Relaxed point defects in Cu2SiS3 (Cc)

Each is one defect in a periodic cell, named by the atoms that it adds and removes. Nearby atoms may have rearranged, and its site needn't be the most stable one. Unless it was free, the lattice is the bulk crystal's, which may come from another functional.

P in place of one S atom (Cu16PS23Si8, charge +1), relaxed in r2SCAN:
48
Lattice="-5.1343 5.5517 5.9666 -5.1343 -5.5517 5.9666 7.4823 5.5517 5.9733" pbc="T T T"
Cu -1.014 -0.973 2.942
Cu -1.004 2.743 3
S -2.041 0.875 3.739
S 1.194 2.675 3.654
Cu 1.213 2.764 5.922
Cu -1.992 -2.739 5.987
Cu -2.038 0.932 5.999
Cu -5.126 2.715 5.972
Si -5.059 -0.974 6.134
Si -1.88 4.614 6.089
Si 4.436 4.6 6.101
P -2.958 -0.927 6.707
S -2.934 2.896 6.673
S 3.375 2.88 6.681
S 0.15 4.615 6.669
S 6.463 4.613 6.664
S 0.222 0.868 6.798
Cu -2.963 2.806 8.934
Cu 3.367 2.804 8.937
Cu -2.986 -0.947 8.964
Cu 0.182 4.585 8.963
Si -2.853 6.496 9.04
Si -6.051 0.939 9.056
Si 0.297 0.944 9.061
Si 3.401 6.459 9.103
S -4.006 0.942 9.647
S -0.781 2.65 9.645
S -0.847 6.495 9.646
S 2.312 0.924 9.657
S -7.086 2.672 9.689
S 2.372 8.196 9.674
S -7.11 -0.853 9.814
S -0.789 -0.856 9.806
S -3.952 4.72 9.779
S 2.331 4.668 9.823
Cu -3.96 0.951 11.93
Cu 2.343 0.968 11.938
Cu -0.823 2.717 11.909
Cu -0.828 6.5 11.926
Si -3.839 4.613 12.038
S -4.892 2.888 12.618
S -1.832 4.608 12.638
S 1.33 2.856 12.677
S -1.783 0.834 12.808
S -8.08 0.87 12.76
S 1.32 6.404 12.806
Cu -4.926 2.809 14.885
Cu -1.805 4.569 14.932

P in place of one S atom (Cu16PS23Si8, atomic moments summing to 0.8 μB), loosely relaxed in r2SCAN:
48
Lattice="-5.1343 5.5517 5.9666 -5.1343 -5.5517 5.9666 7.4823 5.5517 5.9733" pbc="T T T"
Cu -0.966 -0.957 2.974
S -2.027 0.924 3.664
P 1.166 2.755 3.709
Cu 1.192 2.75 5.945
Cu -1.977 0.969 5.956
Cu -5.121 2.72 5.955
Si -5.018 -0.961 6.08
Si -1.886 4.618 6.086
Si 4.428 4.594 6.064
S -2.994 -0.928 6.643
S -2.937 2.892 6.665
S 3.372 2.869 6.66
S 0.14 4.624 6.676
S 6.444 4.6 6.652
S 0.2 0.841 6.809
Cu -6.076 -2.746 8.947
Cu -2.958 -0.995 8.936
Cu -2.942 2.818 8.933
Cu 3.37 2.79 8.924
Cu 0.172 4.571 8.963
Si -6.005 0.944 9.052
Si 0.305 0.93 9.06
Si -2.874 6.55 9.083
Si 3.439 6.472 9.063
S -3.987 0.94 9.633
S -7.074 2.663 9.63
S -0.831 6.475 9.645
S 2.321 0.917 9.65
S -0.767 2.642 9.656
S 2.387 8.192 9.651
S -7.108 -0.83 9.803
S -0.782 -0.849 9.784
S -3.937 4.691 9.789
S 2.353 4.675 9.803
Cu 2.344 0.943 11.934
Cu -3.973 0.957 11.917
Cu -7.097 2.734 11.905
Cu -0.786 2.717 11.93
Cu -0.8 6.491 11.927
Si -3.848 4.594 12.016
S -4.917 2.892 12.632
S 1.394 2.872 12.648
S -1.834 4.601 12.632
S -8.097 0.848 12.763
S -1.798 0.825 12.777
S 1.369 6.379 12.778
Cu -4.922 2.804 14.903
Cu -1.79 4.568 14.919

P in place of one S atom (Cu16PS23Si8, charge +2, atomic moments summing to 0.8 μB), relaxed in r2SCAN:
48
Lattice="-5.1343 5.5517 5.9666 -5.1343 -5.5517 5.9666 7.4823 5.5517 5.9733" pbc="T T T"
Cu -0.975 -0.958 2.991
S -2.015 0.928 3.707
P 1.159 2.767 3.726
Cu -1.99 0.948 5.978
Cu -5.108 2.741 5.963
Cu 1.213 2.798 5.956
Si -5.038 -0.944 6.101
Si -1.897 4.622 6.105
Si 4.426 4.609 6.086
S -3.001 -0.946 6.691
S -2.942 2.883 6.691
S 3.364 2.859 6.671
S 0.139 4.643 6.692
S 6.444 4.604 6.678
S 0.199 0.876 6.82
Cu -2.92 2.836 8.947
Cu 3.382 2.762 8.922
Cu -6.074 -2.746 8.951
Cu -3.014 -0.943 8.957
Cu 0.189 4.589 8.966
Si -6.023 0.95 9.068
Si 0.292 0.947 9.084
Si -2.872 6.522 9.08
Si 3.437 6.487 9.086
S -0.828 6.489 9.648
S 2.315 0.919 9.671
S -3.998 0.985 9.662
S -7.084 2.681 9.652
S -0.769 2.676 9.686
S 2.368 8.206 9.673
S -7.121 -0.833 9.822
S -0.809 -0.846 9.805
S -3.947 4.71 9.81
S 2.367 4.672 9.82
Cu 2.341 0.942 11.942
Cu -3.966 0.963 11.937
Cu -0.765 2.749 11.947
Cu -7.075 2.755 11.909
Cu -0.803 6.497 11.916
Si -3.847 4.616 12.047
S -4.913 2.897 12.644
S 1.399 2.859 12.675
S -1.83 4.62 12.662
S -1.788 0.848 12.801
S -8.1 0.87 12.775
S 1.361 6.402 12.793
Cu -4.917 2.81 14.904
Cu -1.803 4.566 14.942

P in place of one S atom (Cu32PS47Si16, charge -1), relaxed in r2SCAN:
96
Lattice="3.9602 0 -11.9365 -12.6166 0 -0.0066 -6.3083 11.1034 -0.0033" pbc="T T T"
Cu -8.655 0.979 -11.926
Cu -5.509 2.739 -11.94
Cu -11.806 6.514 -11.928
Cu -8.645 8.25 -11.94
Si -8.437 4.587 -11.759
Si -2.233 4.602 -11.805
Si -11.706 10.158 -11.802
Si -5.391 10.162 -11.811
S -9.643 2.907 -11.255
S -6.457 8.447 -11.264
S -3.287 2.883 -11.248
P -6.402 4.625 -11.199
S -0.217 4.609 -11.227
S -12.78 8.449 -11.236
S -9.685 10.16 -11.235
S -3.372 10.166 -11.235
S -6.491 0.836 -11.074
S -0.185 0.84 -11.071
S -9.664 6.376 -11.066
S -3.317 6.391 -11.074
Cu -9.628 2.85 -9.002
Cu -3.326 2.853 -8.983
Cu -6.503 4.591 -8.983
Cu -12.786 8.384 -8.969
Cu -6.486 8.376 -9.002
Cu -0.181 4.587 -8.935
Si -9.54 6.506 -8.853
Cu -9.648 10.142 -8.942
Cu -3.337 10.139 -8.941
Si -0.075 0.948 -8.833
Si -6.392 0.954 -8.834
Si -3.238 6.488 -8.841
S 1.941 0.948 -8.251
S -4.372 0.95 -8.255
S -4.314 8.196 -8.262
S -7.473 2.643 -8.23
S -1.158 2.648 -8.246
S -7.538 6.504 -8.227
S -1.224 6.488 -8.244
S -10.622 8.205 -8.249
S -10.637 4.721 -8.088
S -4.346 4.719 -8.077
S -13.793 10.265 -8.094
S -7.482 10.269 -8.097
Cu -10.627 0.961 -5.969
Cu -4.323 0.964 -5.964
Cu -7.469 2.706 -5.97
Cu -1.156 2.717 -5.975
Cu -13.788 6.514 -5.964
Cu -10.625 8.261 -5.983
Cu -4.314 8.258 -5.993
Si -10.533 4.61 -5.855
Cu -7.492 6.511 -5.945
Si -13.685 10.152 -5.858
Si -7.371 10.166 -5.858
Si -4.214 4.608 -5.85
S -11.6 2.898 -5.273
S -5.294 2.903 -5.268
S -8.519 4.604 -5.258
S -2.203 4.613 -5.256
S -14.763 8.45 -5.268
S -8.452 8.467 -5.283
S -11.669 10.161 -5.272
S -5.356 10.16 -5.267
S -8.473 0.821 -5.107
S -2.164 0.837 -5.104
S -11.633 6.384 -5.113
S -5.323 6.385 -5.1
Cu -5.306 2.846 -3.001
Cu -11.608 2.855 -3
Cu -8.483 4.59 -2.961
Cu -2.156 4.592 -2.971
Cu -14.761 8.393 -2.998
Cu -8.458 8.418 -3.028
Cu -11.623 10.129 -2.979
Cu -5.315 10.141 -2.971
Si -8.369 0.942 -2.865
Si -2.053 0.951 -2.861
Si -11.53 6.476 -2.862
Si -5.214 6.495 -2.861
S -6.346 0.938 -2.299
S -0.037 0.947 -2.282
S -9.438 2.639 -2.277
S -3.138 2.651 -2.288
S -9.498 6.524 -2.332
S -3.199 6.495 -2.279
S -12.594 8.195 -2.281
S -6.294 8.202 -2.289
S -12.632 4.721 -2.126
S -6.316 4.722 -2.113
S -15.774 10.269 -2.112
S -9.465 10.285 -2.118
Cu -6.292 0.951 -0.015
Cu -3.139 2.716 -0.015
Cu -9.477 6.496 -0.04
Cu -6.29 8.266 -0.018

B in place of one Si atom (BCu16S24Si7, charge -1), loosely relaxed in r2SCAN:
48
Lattice="-5.1343 5.5517 5.9666 -5.1343 -5.5517 5.9666 7.4823 5.5517 5.9733" pbc="T T T"
Cu -0.991 -0.973 2.979
S -2.012 0.94 3.676
S 1.202 2.654 3.694
Cu -2.049 -2.767 5.938
Cu -5.147 -4.496 5.99
Cu -2.059 0.898 5.981
Cu -5.155 2.698 5.995
Cu 1.181 2.728 5.975
B -5.027 -0.944 6.133
Si -1.867 4.604 6.091
Si 4.429 4.609 6.1
S -3.202 -0.941 6.608
S -2.937 2.891 6.665
S 3.383 2.881 6.692
S 0.148 4.618 6.7
S 6.459 4.646 6.652
S 0.161 0.836 6.826
Cu -6.113 -2.735 8.872
Cu -2.991 -0.977 8.88
Cu -2.951 2.805 8.938
Si -5.996 0.914 9.001
Cu 3.317 2.871 8.992
Cu 0.241 4.6 9.019
Si 0.28 0.944 9.079
Si 3.423 6.447 9.14
Si -2.86 6.502 9.078
S 2.299 0.935 9.649
S -7.072 2.626 9.607
S -3.992 0.918 9.655
S -0.772 2.659 9.675
S -0.848 6.489 9.676
S 2.381 8.202 9.673
S -7.091 -0.85 9.81
S -0.81 -0.847 9.808
S -3.942 4.705 9.811
S 2.361 4.722 9.965
Cu -3.953 0.958 11.95
Cu -0.712 2.755 11.977
Cu -0.724 6.495 11.988
Si -3.872 4.602 12.062
S -4.958 2.893 12.623
S 1.485 3.06 12.593
S -1.853 4.618 12.643
S -8.078 0.848 12.797
S -1.772 0.848 12.821
S 1.468 6.266 12.754
Cu -4.929 2.81 14.903
Cu -1.796 4.581 14.942

Zn in place of one Si atom (Cu16S24Si7Zn, charge -2), loosely relaxed in r2SCAN:
48
Lattice="-5.1343 5.5517 5.9666 -5.1343 -5.5517 5.9666 7.4823 5.5517 5.9733" pbc="T T T"
Cu -1.02 -0.958 3.013
S -2.072 0.918 3.71
S 1.178 2.669 3.687
Cu -5.145 -4.593 5.999
Cu -1.956 0.955 6.01
Cu -5.117 2.723 5.966
Cu 1.171 2.739 5.952
Zn -4.988 -0.986 6.116
Si -1.901 4.618 6.067
Si 4.445 4.612 6.099
S 3.355 2.907 6.646
S 0.118 4.62 6.648
S -2.933 2.887 6.657
S 6.453 4.599 6.695
S -2.845 -0.932 6.755
S 0.242 0.846 6.835
Cu -2.974 2.815 8.936
Cu 3.379 2.822 8.923
Cu 0.181 4.619 8.932
Cu -6.185 -2.748 8.964
Cu -2.937 -0.955 8.987
Si -6.058 1.002 9.017
Si 3.402 6.437 9.05
Si 0.31 0.958 9.08
Si -2.884 6.519 9.071
S -4.034 0.941 9.64
S -0.775 2.667 9.628
S 2.326 0.938 9.664
S -7.104 2.679 9.737
S 2.345 4.709 9.685
S -0.865 6.493 9.656
S 2.392 8.198 9.658
S -7.113 -0.825 9.805
S -0.775 -0.83 9.829
S -3.954 4.713 9.812
Cu -3.956 0.936 11.914
Cu -0.78 2.709 11.917
Cu -7.067 2.727 12.007
Cu -0.81 6.524 11.968
Si -3.831 4.597 12.067
S -1.813 4.606 12.615
S 1.306 2.778 12.709
S -4.855 2.872 12.661
S -1.79 0.839 12.753
S -8.101 0.855 12.791
S 1.308 6.47 12.856
Cu -4.925 2.825 14.943
Cu -1.801 4.582 14.913

Zn in place of one Si atom (Cu16S24Si7Zn), loosely relaxed in r2SCAN:
48
Lattice="-5.1343 5.5517 5.9666 -5.1343 -5.5517 5.9666 7.4823 5.5517 5.9733" pbc="T T T"
Cu -1.03 -0.971 2.978
Cu -0.991 2.714 3.032
S -2.067 0.879 3.735
S 1.198 2.707 3.672
Cu 1.19 2.8 5.926
Cu -1.968 0.958 5.995
Cu -5.1 2.726 5.968
Zn -5.031 -0.982 6.134
Si -1.896 4.625 6.082
Si 4.439 4.614 6.107
S -2.863 -0.912 6.747
S -2.933 2.891 6.69
S 3.352 2.897 6.657
S 0.127 4.644 6.664
S 6.457 4.6 6.689
S 0.25 0.889 6.831
Cu 3.397 2.806 8.912
Cu 0.19 4.627 8.933
Cu -2.943 -0.921 8.97
Si -6.053 0.986 9.03
Cu -2.94 2.824 8.96
Si 0.313 0.97 9.089
Si 3.375 6.429 9.079
Si -2.863 6.518 9.062
S 2.338 0.932 9.669
S -4.018 0.958 9.655
S -7.099 2.683 9.743
S -0.759 2.696 9.665
S 2.342 4.677 9.712
S -0.852 6.509 9.664
S 2.391 8.206 9.678
S -7.103 -0.848 9.813
S -0.773 -0.832 9.822
S -3.954 4.732 9.81
Cu -3.949 0.958 11.922
Cu 2.316 0.972 11.936
Cu -0.769 2.717 11.927
Cu -7.058 2.788 11.99
Cu -0.807 6.526 11.965
Si -3.829 4.621 12.066
S -1.812 4.616 12.631
S -4.86 2.888 12.657
S -1.793 0.844 12.788
S -8.101 0.875 12.783
S 1.294 2.749 12.752
S 1.306 6.481 12.871
Cu -4.907 2.824 14.927
Cu -1.787 4.578 14.916

Zn in place of one Si atom (Cu16S24Si7Zn, charge +2), relaxed in r2SCAN:
48
Lattice="-5.1343 5.5517 5.9666 -5.1343 -5.5517 5.9666 7.4823 5.5517 5.9733" pbc="T T T"
Cu -1.044 -0.971 2.989
Cu -1.003 2.691 2.988
S 1.176 2.694 3.655
S -2.07 0.874 3.759
Cu 1.211 2.789 5.903
Cu -2 0.941 6.019
Cu -5.087 2.729 5.984
Zn -5.04 -0.96 6.083
Si -1.89 4.618 6.064
Si 4.44 4.618 6.101
S -2.874 -0.938 6.748
S -2.932 2.885 6.695
S 3.346 2.893 6.664
S 0.132 4.631 6.655
S 6.459 4.597 6.703
S 0.231 0.884 6.832
Cu 3.413 2.804 8.913
Cu 0.194 4.631 8.916
Cu -2.948 -0.935 8.967
Si -6.063 0.966 9.018
Cu -2.932 2.812 8.962
Si 0.301 0.965 9.088
Si 3.375 6.432 9.06
Si -2.876 6.5 9.057
S -4.014 0.943 9.636
S 2.333 0.949 9.665
S -7.095 2.681 9.743
S -0.762 2.707 9.675
S 2.338 4.674 9.681
S -0.858 6.501 9.662
S 2.386 8.202 9.686
S -7.109 -0.867 9.794
S -0.769 -0.849 9.818
S -3.965 4.718 9.807
Cu -3.953 0.95 11.907
Cu 2.323 0.956 11.939
Cu -0.756 2.753 11.93
Cu -0.836 6.525 11.944
Cu -7.057 2.778 11.992
Si -3.851 4.616 12.066
S 1.31 2.749 12.724
S -4.874 2.868 12.655
S -1.83 4.621 12.653
S -8.103 0.861 12.769
S -1.793 0.854 12.768
S 1.287 6.477 12.854
Cu -4.893 2.798 14.919
Cu -1.809 4.585 14.934

Zn in place of one Si atom (Cu16S24Si7Zn, charge -1, atomic moments summing to 0.9 μB), relaxed in r2SCAN:
48
Lattice="-5.1343 5.5517 5.9666 -5.1343 -5.5517 5.9666 7.4823 5.5517 5.9733" pbc="T T T"
Cu -1.036 -0.981 2.992
Cu -1.03 2.741 3.018
S -2.076 0.883 3.727
S 1.183 2.679 3.671
Cu 1.174 2.765 5.933
Cu -1.972 0.948 6
Cu -5.12 2.713 5.969
Zn -5.015 -0.991 6.128
Si -1.9 4.613 6.074
Si 4.436 4.603 6.104
S 3.347 2.896 6.648
S -2.857 -0.932 6.748
S -2.942 2.886 6.672
S 0.119 4.625 6.656
S 6.449 4.591 6.692
S 0.244 0.859 6.831
Cu -2.967 2.81 8.946
Cu 3.378 2.807 8.913
Cu 0.174 4.615 8.934
Cu -2.944 -0.946 8.976
Si -6.06 0.983 9.023
Si 0.305 0.959 9.085
Si 3.375 6.42 9.069
Si -2.879 6.506 9.062
S -4.032 0.938 9.65
S -0.776 2.672 9.648
S 2.326 0.927 9.664
S -7.112 2.665 9.739
S 2.332 4.681 9.705
S -0.868 6.491 9.662
S 2.386 8.19 9.67
S -7.116 -0.845 9.807
S -0.775 -0.839 9.825
S -3.963 4.714 9.807
Cu -3.955 0.941 11.923
Cu 2.316 0.958 11.946
Cu -0.779 2.701 11.92
Cu -7.07 2.744 11.997
Cu -0.815 6.516 11.972
Si -3.834 4.597 12.064
S -1.818 4.601 12.619
S 1.293 2.755 12.736
S -4.864 2.875 12.66
S -1.795 0.831 12.776
S -8.11 0.852 12.783
S 1.3 6.462 12.866
Cu -4.924 2.814 14.938
Cu -1.804 4.57 14.911

Zn in place of one Si atom (Cu16S24Si7Zn, charge +1, atomic moments summing to 0.9 μB), relaxed in r2SCAN:
48
Lattice="-5.1343 5.5517 5.9666 -5.1343 -5.5517 5.9666 7.4823 5.5517 5.9733" pbc="T T T"
Cu -1.033 -0.968 2.986
Cu -0.998 2.703 3.007
S 1.184 2.701 3.666
S -2.069 0.877 3.753
Cu 1.201 2.794 5.918
Cu -1.987 0.951 6.017
Cu -5.093 2.729 5.98
Zn -5.033 -0.962 6.097
Si -1.889 4.627 6.075
Si 4.44 4.614 6.109
S -2.932 2.896 6.694
S 3.347 2.895 6.668
S 0.133 4.643 6.657
S 6.46 4.601 6.699
S -2.868 -0.928 6.752
S 0.237 0.889 6.841
Cu 3.41 2.804 8.919
Cu 0.194 4.632 8.924
Cu -2.943 -0.927 8.974
Si -6.055 0.976 9.022
Cu -2.93 2.828 8.963
Si 0.309 0.971 9.099
Si 3.376 6.433 9.074
Si -2.867 6.51 9.066
S -4.013 0.957 9.642
S 2.338 0.941 9.674
S -7.09 2.683 9.741
S -0.756 2.707 9.679
S 2.341 4.676 9.692
S -0.852 6.51 9.66
S 2.392 8.209 9.686
S -7.102 -0.857 9.805
S -0.77 -0.838 9.827
S -3.959 4.727 9.816
Cu -3.943 0.959 11.912
Cu 2.32 0.968 11.945
Cu -0.757 2.74 11.938
Cu -7.056 2.781 11.99
Cu -0.82 6.53 11.952
Si -3.84 4.621 12.073
S -1.82 4.625 12.644
S 1.313 2.759 12.735
S -4.87 2.879 12.656
S -8.103 0.869 12.782
S -1.788 0.852 12.781
S 1.296 6.48 12.86
Cu -4.894 2.818 14.923
Cu -1.793 4.583 14.925

Hg in place of one Si atom (Cu16HgS24Si7, charge -2), loosely relaxed in r2SCAN:
48
Lattice="-5.1343 5.5517 5.9666 -5.1343 -5.5517 5.9666 7.4823 5.5517 5.9733" pbc="T T T"
Cu -1.026 -0.97 3.036
Cu -1.105 2.771 3.058
S -2.119 0.874 3.743
S 1.153 2.685 3.658
Cu -5.111 2.737 5.943
Cu 1.155 2.766 5.919
Cu -5.135 -4.651 5.985
Cu -1.89 1.041 6.018
Si -1.918 4.634 6.049
Si 4.447 4.613 6.109
Hg -4.863 -1.141 6.231
S 3.332 2.918 6.624
S 0.098 4.629 6.617
S -2.948 2.911 6.658
S 6.444 4.574 6.725
S 0.297 0.868 6.839
S -2.559 -0.895 6.852
Cu -2.981 2.831 8.931
Cu 3.391 2.824 8.894
Cu 0.13 4.642 8.887
Si -6.093 1.041 9.016
Si 3.375 6.426 9.021
Cu -2.905 -0.939 9.059
Si 0.328 0.968 9.083
Si -2.901 6.528 9.063
S -4.056 0.957 9.604
S -0.775 2.676 9.601
S 2.297 4.705 9.561
S -0.884 6.511 9.645
S 2.394 8.2 9.645
S 2.342 0.949 9.669
S -7.122 -0.813 9.797
S -0.738 -0.828 9.849
S -7.131 2.697 9.79
S -3.96 4.723 9.816
Cu -3.956 0.912 11.858
Cu -0.861 2.7 11.87
Cu -0.846 6.537 11.95
Cu -6.987 2.698 12.047
Si -3.807 4.605 12.067
S -1.794 4.612 12.614
S -1.819 0.828 12.724
S -4.779 2.856 12.661
S -8.112 0.87 12.785
S 1.16 2.584 12.779
S 1.234 6.57 12.881
Cu -4.916 2.825 14.936
Cu -1.798 4.587 14.907

Hg in place of one Si atom (Cu16HgS24Si7), loosely relaxed in r2SCAN:
48
Lattice="-5.1343 5.5517 5.9666 -5.1343 -5.5517 5.9666 7.4823 5.5517 5.9733" pbc="T T T"
Cu -1.04 -0.996 2.983
Cu -1.042 2.693 3.086
S 1.178 2.712 3.639
S -2.094 0.836 3.748
Cu -5.08 2.716 5.932
Cu 1.184 2.821 5.887
Cu -1.903 1.037 5.978
Si -1.908 4.644 6.06
Si 4.447 4.601 6.106
Hg -4.926 -1.15 6.159
S 3.343 2.889 6.62
S 0.112 4.65 6.626
S -2.934 2.909 6.677
S 6.459 4.559 6.699
S -2.612 -0.864 6.832
S 0.314 0.906 6.83
Cu -2.936 2.825 8.941
Cu 3.426 2.774 8.867
Cu 0.14 4.643 8.881
Cu -2.907 -0.913 9.032
Si -6.07 1.015 9.027
Si 3.361 6.416 9.027
Si 0.334 0.975 9.082
Si -2.873 6.523 9.055
S 2.312 4.655 9.543
S -4.03 0.968 9.625
S -0.753 2.699 9.636
S -0.86 6.524 9.649
S 2.405 8.202 9.647
S 2.352 0.933 9.683
S -7.111 -0.835 9.8
S -0.745 -0.828 9.832
S -7.115 2.69 9.782
S -3.953 4.73 9.802
Cu -3.961 0.947 11.878
Cu 2.325 0.921 11.942
Cu -0.858 2.691 11.882
Cu -0.817 6.52 11.947
Cu -6.999 2.775 12.02
Si -3.805 4.624 12.056
S -1.792 4.612 12.619
S -1.823 0.819 12.745
S -4.804 2.881 12.658
S -8.103 0.893 12.776
S 1.145 2.561 12.823
S 1.254 6.567 12.895
Cu -4.897 2.832 14.921
Cu -1.782 4.586 14.901

Hg in place of one Si atom (Cu16HgS24Si7, charge +2, atomic moments summing to 1.7 μB), loosely relaxed in r2SCAN:
48
Lattice="-5.1343 5.5517 5.9666 -5.1343 -5.5517 5.9666 7.4823 5.5517 5.9733" pbc="T T T"
Cu -1.063 -0.977 3.02
Cu -1.017 2.666 3.064
S 1.174 2.712 3.649
S -2.105 0.851 3.777
Cu -5.087 2.753 5.943
Cu 1.182 2.821 5.892
Cu -1.933 0.995 6.023
Hg -5.003 -1.066 6.146
Si -1.913 4.633 6.052
Si 4.441 4.617 6.101
S 3.324 2.907 6.635
S 0.109 4.649 6.638
S -2.945 2.901 6.679
S 6.441 4.569 6.737
S -2.654 -0.914 6.829
S 0.282 0.902 6.83
Cu -2.935 2.826 8.939
Cu 3.435 2.797 8.879
Cu 0.132 4.647 8.883
Cu -2.91 -0.918 9.028
Si -6.078 1.003 9.036
Si 3.356 6.431 9.024
Si 0.324 0.971 9.085
Si -2.899 6.508 9.057
S 2.305 4.662 9.535
S -4.024 0.962 9.62
S -0.766 2.705 9.646
S 2.35 0.95 9.672
S -0.878 6.511 9.663
S 2.387 8.209 9.659
S -7.109 -0.855 9.785
S -0.739 -0.839 9.828
S -7.113 2.692 9.797
S -3.972 4.72 9.809
Cu -3.963 0.941 11.874
Cu 2.331 0.881 11.927
Cu -0.814 2.721 11.89
Cu -0.868 6.54 11.944
Cu -6.974 2.757 12.036
Si -3.824 4.628 12.056
S -1.802 4.612 12.636
S -1.82 0.843 12.734
S -4.807 2.865 12.671
S -8.11 0.881 12.773
S 1.183 2.542 12.811
S 1.215 6.602 12.89
Cu -4.9 2.797 14.925
Cu -1.785 4.589 14.92

Hg in place of one Si atom (Cu16HgS24Si7, charge -1, atomic moments summing to 0.9 μB), loosely relaxed in r2SCAN:
48
Lattice="-5.1343 5.5517 5.9666 -5.1343 -5.5517 5.9666 7.4823 5.5517 5.9733" pbc="T T T"
Cu -1.036 -0.991 3.008
Cu -1.061 2.713 3.082
S 1.173 2.709 3.645
S -2.11 0.847 3.746
Cu -5.107 2.736 5.943
Cu 1.163 2.813 5.9
Cu -1.899 1.04 5.99
Si -1.918 4.64 6.053
Si 4.439 4.615 6.106
Hg -4.901 -1.136 6.198
S 3.33 2.916 6.621
S 0.095 4.65 6.626
S -2.947 2.914 6.669
S 6.442 4.576 6.715
S -2.583 -0.879 6.834
S 0.307 0.9 6.833
Cu -2.965 2.836 8.94
Cu 3.399 2.807 8.877
Cu 0.132 4.649 8.887
Cu -2.908 -0.913 9.038
Si -6.087 1.029 9.017
Si 3.356 6.428 9.027
Si 0.328 0.98 9.084
Si -2.886 6.53 9.057
S -4.05 0.969 9.614
S -0.77 2.693 9.621
S 2.3 4.688 9.561
S -0.875 6.522 9.648
S 2.344 0.947 9.678
S 2.395 8.207 9.652
S -7.117 -0.827 9.794
S -0.742 -0.821 9.837
S -7.132 2.689 9.785
S -3.961 4.736 9.809
Cu -3.966 0.936 11.87
Cu -0.863 2.698 11.877
Cu 2.327 0.919 11.951
Cu -7.003 2.727 12.032
Cu -0.845 6.538 11.952
Si -3.812 4.621 12.062
S -1.8 4.618 12.616
S -1.829 0.83 12.739
S -4.798 2.877 12.657
S -8.116 0.878 12.78
S 1.144 2.576 12.813
S 1.234 6.574 12.885
Cu -4.91 2.832 14.927
Cu -1.793 4.59 14.905

Hg in place of one Si atom (Cu16HgS24Si7, charge +1, atomic moments summing to 0.9 μB), loosely relaxed in r2SCAN:
48
Lattice="-5.1343 5.5517 5.9666 -5.1343 -5.5517 5.9666 7.4823 5.5517 5.9733" pbc="T T T"
Cu -1.043 -0.992 2.99
Cu -1.017 2.674 3.064
S 1.18 2.712 3.64
S -2.093 0.839 3.761
Cu -5.074 2.736 5.94
Cu 1.187 2.819 5.885
Cu -1.925 1.011 6.002
Si -1.906 4.639 6.047
Hg -4.957 -1.103 6.143
Si 4.444 4.613 6.105
S 3.337 2.895 6.623
S 0.114 4.652 6.626
S -2.932 2.906 6.679
S 6.452 4.566 6.709
S -2.631 -0.891 6.84
S 0.293 0.907 6.827
Cu -2.935 2.833 8.944
Cu 3.431 2.795 8.867
Cu 0.141 4.648 8.88
Cu -2.912 -0.909 9.037
Si -6.078 1.008 9.024
Si 3.364 6.432 9.03
Si -2.873 6.519 9.05
Si 0.331 0.981 9.082
S 2.309 4.667 9.537
S -4.027 0.97 9.621
S -0.757 2.71 9.639
S -0.858 6.529 9.645
S 2.354 0.948 9.67
S 2.399 8.213 9.655
S -7.107 -0.847 9.787
S -0.742 -0.822 9.832
S -7.115 2.692 9.785
S -3.958 4.734 9.799
Cu 2.341 0.903 11.93
Cu -3.96 0.955 11.877
Cu -0.831 2.715 11.885
Cu -0.828 6.533 11.933
Cu -6.986 2.769 12.024
Si -3.814 4.635 12.052
S -1.799 4.622 12.623
S -1.818 0.84 12.742
S -4.808 2.883 12.662
S -8.103 0.886 12.767
S 1.17 2.553 12.808
S 1.24 6.584 12.884
Cu -4.893 2.838 14.923
Cu -1.78 4.591 14.902

Co in place of one Si atom (CoCu16S24Si7, charge -1, atomic moments summing to 3.6 μB), loosely relaxed in r2SCAN:
48
Lattice="-5.1343 5.5517 5.9666 -5.1343 -5.5517 5.9666 7.4823 5.5517 5.9733" pbc="T T T"
Cu -1.02 -0.965 3.016
S -2.058 0.916 3.706
S 1.196 2.657 3.672
Cu 1.176 2.736 5.939
Cu -1.993 0.927 5.997
Cu -5.132 2.709 5.983
Co -5.017 -0.936 6.08
Si -1.883 4.604 6.067
Si 4.43 4.612 6.104
S 3.356 2.9 6.649
S -2.926 -0.935 6.73
S -2.935 2.889 6.669
S 0.132 4.617 6.65
S 6.441 4.6 6.701
S 0.218 0.846 6.833
Cu -6.155 -2.782 8.936
Cu -2.959 2.818 8.947
Cu 3.376 2.841 8.92
Cu 0.209 4.615 8.931
Cu -2.933 -0.944 8.971
Si -6.053 0.984 9.027
Si 0.306 0.961 9.081
Si 3.393 6.442 9.066
Si -2.867 6.497 9.067
S -4.018 0.941 9.639
S -0.767 2.674 9.644
S 2.325 0.949 9.663
S -7.103 2.672 9.729
S 2.354 4.705 9.727
S -0.855 6.486 9.659
S 2.391 8.205 9.669
S -7.105 -0.845 9.801
S -0.771 -0.835 9.821
S -3.954 4.708 9.815
Cu -3.947 0.948 11.918
Cu -0.747 2.722 11.929
Cu 2.294 0.97 11.96
Cu -7.078 2.763 12.005
Cu -0.801 6.521 11.974
Si -3.839 4.601 12.067
S -1.823 4.607 12.632
S 1.344 2.842 12.68
S -4.879 2.879 12.655
S -8.101 0.833 12.789
S -1.786 0.851 12.767
S 1.313 6.436 12.862
Cu -4.918 2.814 14.937
Cu -1.798 4.591 14.931
